Relaxed surfaces of ZrSc3P4 (Pm-3m)

Miller indices refer to the conventional cell with roughly a = 5.3 Å. A slab's termination, or an adsorbate's site, needn't be the most stable one. Unless it was free, the lattice is the bulk crystal's, which may come from another functional.

A (100) slab (8 P, 6 Sc and 2 Zr atoms), relaxed in RPBE with the first 8 atoms held:
16
Lattice="5.3408 0 0 0 5.3408 0 0 0 23.0111" pbc="T T F"
P 2.67 0 6.127
P 0 2.67 6.127
Zr 0 0 6.415
Sc 2.67 2.67 6.364
P 0 0 8.92
Sc 2.67 0 8.92
Sc 0 2.67 8.92
P 2.67 2.67 8.92
Zr 0 0 11.566
P 2.67 0 11.56
P 0 2.67 11.56
Sc 2.67 2.67 11.608
Sc 2.67 0 14.138
Sc 0 2.67 14.138
P 0 0 14.323
P 2.67 2.67 14.338

A (100) slab with O added as an adsorbate (1 O, 16 P, 12 Sc and 4 Zr atoms), relaxed in RPBE with the first 16 atoms held:
33
Lattice="5.3408 5.3408 0 -5.3408 5.3408 0 0 0 23.0111" pbc="T T F"
P 0 2.67 6.127
P -2.67 5.341 6.127
P 2.67 5.341 6.127
P 0 8.011 6.127
Zr 0 0 6.415
Sc -2.67 2.67 6.364
Sc 2.67 2.67 6.364
Zr 0 5.341 6.415
P 0 0 8.92
P -2.67 2.67 8.92
Sc 0 2.67 8.92
P 2.67 2.67 8.92
Sc -2.67 5.341 8.92
P 0 5.341 8.92
Sc 2.67 5.341 8.92
Sc 0 8.011 8.92
Sc -2.654 2.687 11.604
P 0.008 2.669 11.592
Sc 2.666 2.666 11.574
P -2.672 5.349 11.592
Zr -0.007 5.334 11.573
P 2.658 5.346 11.552
Zr 5.33 5.33 11.584
P 0.005 7.998 11.552
Sc 2.631 5.47 14.121
Sc 0.13 7.972 14.121
Sc 0.08 2.611 14.212
P 5.232 5.232 14.244
Sc -2.73 5.421 14.212
P -2.609 2.732 14.364
P 2.846 2.846 14.375
P -0.02 5.321 14.362
O 1.812 1.812 15.251

A (100) slab with O added as an adsorbate (1 O, 16 P, 12 Sc and 4 Zr atoms), relaxed in RPBE with the first 16 atoms held:
33
Lattice="5.3408 5.3408 0 -5.3408 5.3408 0 0 0 23.0111" pbc="T T F"
P 0 0 6.169
P -2.67 2.67 6.162
P 2.67 2.67 6.162
P 0 5.341 6.169
Sc 0 2.67 6.35
Sc -2.67 5.341 6.35
Sc 2.67 5.341 6.35
Sc 0 8.011 6.35
Zr 0 0 8.92
Sc -2.67 2.67 8.92
P 0 2.67 8.92
Sc 2.67 2.67 8.92
P -2.67 5.341 8.92
Zr 0 5.341 8.92
P 2.67 5.341 8.92
P 0 8.011 8.92
P 0 0 11.589
Sc 0 2.636 11.612
P -2.67 2.67 11.579
P 2.67 2.67 11.579
Sc -2.705 5.341 11.612
P 0 5.341 11.551
Sc 2.705 5.341 11.612
Sc 0 8.045 11.612
Zr 0 5.341 14.084
Sc -2.67 2.67 14.179
Sc 2.67 2.67 14.179
P 0 2.724 14.35
P -2.617 5.341 14.35
P 2.617 5.341 14.35
P 0 7.958 14.35
Zr 0 0 14.837
O 0 0 16.6

A (100) slab with O added as an adsorbate (1 O, 16 P, 12 Sc and 4 Zr atoms), relaxed in RPBE with the first 16 atoms held:
33
Lattice="5.3408 5.3408 0 -5.3408 5.3408 0 0 0 23.0111" pbc="T T F"
P 0 0 6.169
P -2.67 2.67 6.162
P 2.67 2.67 6.162
P 0 5.341 6.169
Sc 0 2.67 6.35
Sc -2.67 5.341 6.35
Sc 2.67 5.341 6.35
Sc 0 8.011 6.35
Zr 0 0 8.92
Sc -2.67 2.67 8.92
P 0 2.67 8.92
Sc 2.67 2.67 8.92
P -2.67 5.341 8.92
Zr 0 5.341 8.92
P 2.67 5.341 8.92
P 0 8.011 8.92
P -0.004 5.346 11.542
P -2.661 2.671 11.594
Sc -0.008 2.662 11.578
P -5.336 5.338 11.586
Sc -2.674 5.333 11.596
Sc 2.671 5.332 11.582
P -2.667 7.997 11.555
Sc 0.017 8.019 11.581
Zr -0.003 5.438 14.047
Zr -0.044 0.056 14.14
Sc -2.557 7.979 14.104
Sc -2.577 2.605 14.201
P 2.608 5.255 14.263
P 0.168 2.821 14.362
P -2.662 5.334 14.411
P 0.069 8.072 14.373
O -0.827 1.824 15.314
